Relaxed structures from a DFT study of the aqueous oxidation of the Si-H bond of Si(OH)2F-H by peracetic acid; 3 further explicit waters, multistep oxidation

They can include metastable forms and fragments. Learned potentials proposed many of the starting structures.

The reactants' complex (2 C, 1 F, 13 H, 8 O and 1 Si atoms, singlet), relaxed in B3LYP-D4 in a continuum of water:
25
pbc="F F F"
O 1.51 -0.42 2.273
Si 2.612 -0.467 1.081
O 2.012 -0.94 -0.353
F 3.224 1.025 0.889
H 3.716 -1.338 1.487
O -3.157 0.232 -0.019
O -2.347 1.4 0.14
C -1.27 1.208 0.929
C -0.482 2.47 1.08
O -1 0.13 1.423
O -1.652 -1.024 -1.753
O -0.08 -2.827 -0.516
O 0.552 0.634 -1.853
H 0.575 -0.182 2.05
H 1.494 -0.305 -0.945
H -2.643 -0.292 -0.717
H -0.967 3.322 0.588
H 0.513 2.304 0.64
H -0.351 2.671 2.154
H -2.058 -1.403 -2.548
H -1.148 -1.763 -1.313
H 0.712 -2.257 -0.396
H -0.386 -3.021 0.384
H 0.898 0.74 -2.752
H -0.276 0.105 -1.95

The products' complex (2 C, 1 F, 13 H, 8 O and 1 Si atoms, singlet), relaxed in B3LYP-D4 in a continuum of water:
25
pbc="F F F"
O 2.074 0.8 2.087
Si 1.476 -0.474 1.296
O -0.108 -0.759 1.572
F 2.265 -1.752 1.865
H -0.994 -1.588 0.391
O 1.743 -0.358 -0.307
O -0.032 -1.696 -1.789
C -1.125 -2.161 -1.463
C -2.031 -2.88 -2.415
O -1.607 -2.072 -0.236
O 1.323 2.287 -1.269
O -1.486 1.451 1.947
O 0.714 2.985 1.285
H 1.666 1.686 1.892
H -0.691 0.05 1.736
H 1.104 -0.861 -0.884
H -1.59 -2.911 -3.418
H -3.008 -2.374 -2.443
H -2.203 -3.904 -2.046
H 1.562 1.364 -1.038
H 2.133 2.672 -1.638
H -2.205 1.546 1.304
H -0.824 2.14 1.703
H 0.927 2.913 0.319
H 0.913 3.896 1.548

An intermediate (2 C, 1 F, 13 H, 8 O and 1 Si atoms, singlet), relaxed in B3LYP-D4 in a continuum of water:
25
pbc="F F F"
O 1.684 0.807 -1.003
Si 1.656 1.195 0.639
O 0.517 2.309 1.19
F 2.841 2.431 0.433
H 2.545 0.448 1.552
O 0.299 -0.011 0.905
O 0.844 -1.328 0.776
C -0.055 -2.239 0.412
C 0.543 -3.611 0.358
O -1.228 -1.986 0.167
O -2.308 0.237 -0.701
O -2.157 2.162 0.95
O -0.587 0.852 -2.466
H 2.368 1.281 -1.5
H 0.832 3.225 1.194
H -2.544 1.951 1.814
H 0.037 -4.237 1.109
H 0.34 -4.041 -0.634
H 1.622 -3.598 0.553
H -1.887 -0.568 -0.265
H -1.177 2.235 1.103
H -2.285 1.008 -0.008
H -1.648 0.496 -1.458
H 0.269 0.807 -1.962
H -0.521 0.175 -3.157

An intermediate (2 C, 1 F, 13 H, 8 O and 1 Si atoms, singlet), relaxed in B3LYP-D4 in a continuum of water:
25
pbc="F F F"
O -0.641 1.746 0.892
Si -0.229 0.455 1.864
O -0.595 -1.088 1.139
F -1.764 0.428 2.566
H 0.439 0.575 3.178
O 1.491 0.343 1.314
O 1.76 0.037 -0.079
C 1.951 1.11 -0.866
C 2.447 0.696 -2.218
O 1.743 2.254 -0.503
O -2.901 1.215 -0.647
O -2.866 -1.38 0.111
O 1.002 -2.72 -0.017
H 0.11 2.14 0.406
H -1.562 -1.265 0.771
H 1.736 -2.165 -0.333
H 2.304 -0.377 -2.397
H 3.524 0.927 -2.264
H 1.933 1.291 -2.985
H -2.088 1.494 -0.163
H -2.694 1.343 -1.586
H -3.007 -0.452 -0.222
H -3.578 -1.545 0.749
H 1.406 -3.349 0.603
H 0.079 -1.715 0.688
